Relaxed surfaces of La3Si2Co4B2Br (P4/mmm)

Miller indices refer to the conventional cell with roughly a = 3.8 Å, c = 15.0 Å. A slab's termination, or an adsorbate's site, needn't be the most stable one. Unless it was free, the lattice is the bulk crystal's, which may come from another functional.

A (001) slab (4 B, 2 Br, 8 Co, 6 La and 4 Si atoms), relaxed in r2SCAN:
24
Lattice="5.2883 0 0 0 5.2883 0 0 0 30.3746" pbc="T T F"
Br 0 0 8.15
La 2.644 0 10.085
La 0 2.644 10.085
B 2.644 2.644 11.382
B 0 0 11.692
Co 1.333 1.333 12.363
Co 3.955 1.333 12.363
Co 1.333 3.955 12.363
Co 3.955 3.955 12.363
Si 2.644 0 13.572
Si 0 2.644 13.572
La 0 0 15.169
La 2.644 2.644 15.206
Si 2.644 0 16.803
Si 0 2.644 16.803
Co 1.311 1.311 18.011
Co 3.977 1.311 18.011
Co 1.311 3.977 18.011
Co 3.977 3.977 18.011
B 2.644 2.644 18.682
B 0 0 18.993
La 2.644 0 20.289
La 0 2.644 20.289
Br 2.644 2.644 22.225

A (001) slab (2 B, 1 Br, 4 Co, 3 La and 2 Si atoms), relaxed in r2SCAN with the first 5 atoms held:
12
Lattice="3.7394 0 0 0 3.7394 0 0 0 28.0931" pbc="T T F"
B 0 0 11.584
Co 1.87 0 12.376
Co 0 1.87 12.376
Si 1.87 1.87 13.595
La 0 0 15.187
Br 0 0 8.24
La 1.87 1.87 10.002
Si 1.87 1.87 16.794
Co 1.87 0 17.998
Co 0 1.87 17.998
B 0 0 18.869
La 1.87 1.87 20.23

A (103) slab (8 B, 4 Br, 16 Co, 12 La and 8 Si atoms), relaxed in r2SCAN with the first 19 atoms held:
48
Lattice="3.7394 0 0 0 18.5191 0 0 0 28.9308" pbc="T T F"
B 0 14.59 12.185
Si 1.87 11.858 12.455
Co 0 6.089 12.762
La 0 9.458 12.978
Co 0 12.828 13.193
Si 1.87 7.059 13.501
B 0 4.326 13.77
Co 1.87 4.956 14.25
La 1.87 2.014 14.36
Br 0 17.585 14.465
La 1.87 14.637 14.571
Co 1.87 11.695 14.681
B 0 12.325 15.16
Si 1.87 9.593 15.43
Co 0 3.824 15.738
La 0 7.193 15.953
Co 0 10.562 16.168
Si 1.87 4.793 16.476
B 0 2.061 16.746
B 0 9.513 8.145
La 1.87 7.16 8.333
Co 1.87 9.719 8.544
Br 0 4.501 8.579
Si 1.87 14.616 9.422
La 0 12.077 9.728
Co 0 8.691 9.983
Co 0 15.212 10.414
Si 1.87 9.689 10.733
B 0 6.923 10.89
La 1.87 4.428 11.243
La 1.87 16.946 11.233
Co 1.87 7.414 11.317
Br 0 1.519 11.565
Co 1.87 14.053 11.763
Co 1.87 2.602 17.168
Br 0 15.148 17.412
Co 1.87 9.25 17.613
La 1.87 12.152 17.707
La 1.87 18.238 17.698
Si 1.87 6.99 18.199
B 0 9.929 18.182
Co 0 1.455 18.522
Co 0 7.994 18.946
La 0 4.597 19.184
Si 1.87 2.056 19.512
Co 1.87 6.999 20.388
La 1.87 9.56 20.48
B 0 7.182 20.769

A (103) slab (12 B, 6 Br, 24 Co, 18 La and 12 Si atoms), relaxed in r2SCAN with the first 19 atoms held:
72
Lattice="3.7394 0 0 0 18.5191 0 0 0 34.8813" pbc="T T F"
B 0 12.325 15.16
Si 1.87 9.593 15.43
Co 0 3.824 15.738
La 0 7.193 15.953
Co 0 10.562 16.168
Si 1.87 4.793 16.476
B 0 2.061 16.746
Co 1.87 2.691 17.225
La 1.87 18.268 17.335
Br 0 15.32 17.441
La 1.87 12.372 17.546
Co 1.87 9.43 17.656
B 0 10.06 18.136
Si 1.87 7.328 18.405
Co 0 1.559 18.713
La 0 4.928 18.928
Co 0 8.297 19.144
Si 1.87 2.528 19.451
B 0 18.315 19.721
B 0 9.613 8.184
La 1.87 7.278 8.355
Br 0 4.613 8.577
Co 1.87 9.793 8.584
Si 1.87 14.697 9.502
La 0 12.155 9.659
Co 0 8.793 10.028
Co 0 15.261 10.534
Si 1.87 9.799 10.788
B 0 7.032 10.908
La 1.87 4.517 11.234
La 1.87 16.972 11.341
Co 1.87 7.523 11.36
Br 0 1.632 11.598
Co 1.87 14.066 11.803
Si 1.87 11.854 12.289
B 0 14.519 12.291
Co 0 6.177 12.733
La 0 9.545 13.093
Co 0 12.79 13.184
Si 1.87 7.112 13.541
B 0 4.44 13.806
Co 1.87 4.984 14.223
La 1.87 2.031 14.351
Br 0 17.513 14.386
Co 1.87 11.683 14.641
La 1.87 14.598 14.602
Co 1.87 0.441 20.245
La 1.87 16.043 20.277
Br 0 13.095 20.486
Co 1.87 7.117 20.646
La 1.87 10.061 20.555
B 0 7.653 21.079
Si 1.87 4.988 21.339
Co 0 17.846 21.695
La 0 2.58 21.795
Co 0 5.912 22.11
Si 1.87 0.264 22.593
B 0 16.114 22.586
Co 1.87 16.57 23.073
Br 0 10.498 23.338
Co 1.87 4.609 23.52
La 1.87 13.67 23.539
La 1.87 7.51 23.658
Si 1.87 2.335 24.092
B 0 5.278 24.097
Co 0 15.384 24.347
Co 0 3.358 24.844
La 0 18.5 25.208
Si 1.87 15.953 25.377
Co 1.87 2.389 26.291
La 1.87 4.908 26.398
B 0 2.54 26.674

A (112) slab (10 B, 5 Br, 20 Co, 15 La and 10 Si atoms), relaxed in r2SCAN with the first 22 atoms held:
60
Lattice="5.2883 0 0 0 15.6549 0 0 0 27.8509" pbc="T T F"
B 2.644 7.798 12.118
B 0 15.473 12.064
La 2.644 1.214 12.565
Si 0 9.69 12.797
Co 1.322 14.281 13.041
Co 3.966 14.281 13.041
Br 0 3.361 13.335
La 2.644 11.189 13.335
Co 1.322 8.096 13.63
Co 3.966 8.096 13.63
Si 0 12.688 13.873
La 2.644 5.509 14.106
B 0 6.904 14.607
B 2.644 14.58 14.553
La 0 0.321 15.053
Si 2.644 8.797 15.286
Co 1.322 13.388 15.529
Co 3.966 13.388 15.529
Br 2.644 2.468 15.824
La 0 10.296 15.824
Co 1.322 7.203 16.119
Co 3.966 7.203 16.119
Si 0 11.669 7.525
La 2.644 13.178 7.937
Co 1.471 0.402 8.225
Co 3.818 0.402 8.225
Br 0 5.86 8.302
La 2.644 8.207 8.344
Co 1.217 10.272 8.8
Co 4.071 10.272 8.8
Si 0 14.487 8.794
La 0 2.124 9.184
B 2.644 0.634 9.735
B 0 9.115 9.733
Si 2.644 10.774 10.363
Co 1.292 15.123 10.574
Co 3.996 15.123 10.574
La 0 12.173 10.828
Br 2.644 4.368 10.997
Co 1.372 9.042 11.159
Co 3.917 9.042 11.159
La 0 6.523 11.353
Si 2.644 13.545 11.372
Si 2.644 11.692 16.329
La 0 4.529 16.903
B 0 13.408 17.025
B 2.644 6.16 17.181
La 2.644 14.937 17.656
Si 0 8.012 17.793
Co 1.319 12.294 18.018
Co 3.969 12.294 18.018
Br 0 1.133 18.265
Co 1.251 6.315 18.575
Co 4.037 6.315 18.575
La 2.644 9.14 18.682
Si 0 10.525 18.812
B 2.644 12.826 19.345
B 0 5.237 19.588
La 2.644 4.846 20.3
La 0 12.964 20.357

A (102) slab (8 B, 4 Br, 16 Co, 12 La and 8 Si atoms), relaxed in r2SCAN with the first 18 atoms held:
48
Lattice="3.7394 0 0 0 16.5239 0 0 0 28.9049" pbc="T T F"
La 1.87 6.065 12.151
Co 0 14.8 12.39
Br 0 3.185 12.785
La 0 11.447 12.785
Co 0 8.094 13.18
La 1.87 0.304 13.42
Si 1.87 9.18 13.732
Co 1.87 13.953 14.058
B 0 14.659 14.416
B 0 6.541 14.489
Co 1.87 7.247 14.847
Si 1.87 12.021 15.173
La 1.87 4.373 15.485
Co 0 13.107 15.725
Br 0 1.492 16.12
La 0 9.754 16.12
Co 0 6.401 16.515
La 1.87 15.135 16.754
B 0 10.458 8.008
Co 1.87 10.723 8.36
Si 1.87 15.803 8.403
La 1.87 8.207 8.696
La 0 13.347 9.074
Co 0 0.072 9.281
Br 0 5.259 9.476
La 1.87 1.906 9.712
Co 0 10.042 9.977
Si 1.87 11.181 10.509
Co 1.87 15.732 10.783
B 0 8.461 11.199
B 0 16.317 11.176
Co 1.87 9.079 11.528
Si 1.87 13.669 11.714
Si 1.87 7.531 17.191
Co 1.87 12.122 17.376
B 0 4.883 17.729
B 0 12.739 17.706
Co 1.87 5.469 18.122
Si 1.87 10.02 18.396
Co 0 11.158 18.928
La 1.87 2.771 19.193
Br 0 15.942 19.429
Co 0 4.605 19.623
La 0 7.853 19.831
La 1.87 12.994 20.209
Si 1.87 5.398 20.502
Co 1.87 10.478 20.545
B 0 10.743 20.897

A (215) slab (16 B, 8 Br, 32 Co, 24 La and 16 Si atoms), relaxed in r2SCAN with the first 36 atoms held:
96
Lattice="8.3615 0 0 0 16.9418 0 0 0 26.9437" pbc="T T F"
Co 2.508 0.031 11.456
La 3.345 3.301 11.523
Si 5.853 5.099 11.464
Si 0.836 1.504 11.582
Co 4.181 6.572 11.59
B 6.689 16.284 11.847
La 4.181 14.582 11.851
Co 5.017 0.444 12.183
Co 6.689 6.984 12.317
Br 1.672 12.185 12.25
La 7.525 9.788 12.649
B 5.017 8.086 12.654
Co 7.525 0.856 12.911
Si 2.508 5.925 12.919
Si 5.853 2.329 13.036
La 0 4.127 12.978
Co 0.836 7.397 13.044
B 3.345 0.168 13.301
La 0.836 15.407 13.306
Co 1.672 1.269 13.638
Br 6.689 13.01 13.705
Co 3.345 7.81 13.772
B 1.672 8.911 14.108
La 4.181 10.613 14.104
Co 4.181 1.682 14.365
La 5.017 4.952 14.432
Si 7.525 6.75 14.373
Si 2.508 3.154 14.491
Co 5.853 8.222 14.499
B 0 0.993 14.756
La 5.853 16.233 14.76
Co 6.689 2.094 15.092
Co 0 8.635 15.226
Br 3.345 13.836 15.159
B 6.689 9.736 15.563
La 0.836 11.439 15.558
La 2.891 14.254 7.393
La 1.258 6.373 7.805
Br 3.33 8.958 7.971
Si 4.305 3.494 8.104
Co 8.293 4.373 8.136
Co 6.773 14.614 8.203
B 6.635 5.197 8.441
La 1.88 1.419 8.467
Si 7.682 16.622 8.55
Co 1.068 15.221 8.717
Co 2.641 4.648 8.928
B 5.082 14.676 9.037
Co 5.006 5.183 9.43
Br 8.257 10.156 9.44
Co 3.44 15.539 9.506
La 5.846 7.895 9.562
La 6.646 2.346 9.719
B 3.334 6.129 9.907
La 7.74 13.444 9.907
Co 5.926 16.133 10.019
Si 4.205 0.633 10.107
Si 0.85 4.035 10.087
Co 7.551 5.611 10.173
B 1.67 15.53 10.495
Co 8.361 16.56 10.757
Co 1.621 6.052 10.893
Br 5.007 11.159 10.966
La 2.455 8.876 11.059
B 8.355 7.087 11.261
Co 0.811 2.562 15.784
Si 7.533 4.075 15.902
La 1.628 5.867 15.896
Si 4.215 7.491 15.924
Co 2.505 8.97 15.917
B 5.028 2.014 16.147
La 2.523 0.23 16.284
Co 3.38 3.055 16.527
Co 5.001 9.469 16.644
B 3.282 10.448 16.876
Co 5.809 3.53 17.183
Si 4.207 5.181 17.348
Si 0.796 8.446 17.299
Co 7.44 9.879 17.367
B 1.635 2.859 17.532
La 7.555 0.995 17.681
La 6.746 6.766 17.724
La 5.529 12.334 17.729
Co 1.483 10.519 17.876
Br 5.271 15.661 17.897
Co 8.337 3.932 17.977
B 8.153 11.442 18.138
Co 2.386 4.431 18.399
Co 3.923 10.863 18.618
B 6.756 3.382 18.775
Si 5.744 9.503 18.833
Br 1.297 15.598 18.825
La 3.153 7.976 18.957
Si 0.812 5.738 19.201
La 3.941 3.138 19.493
La 1.731 12.501 19.547
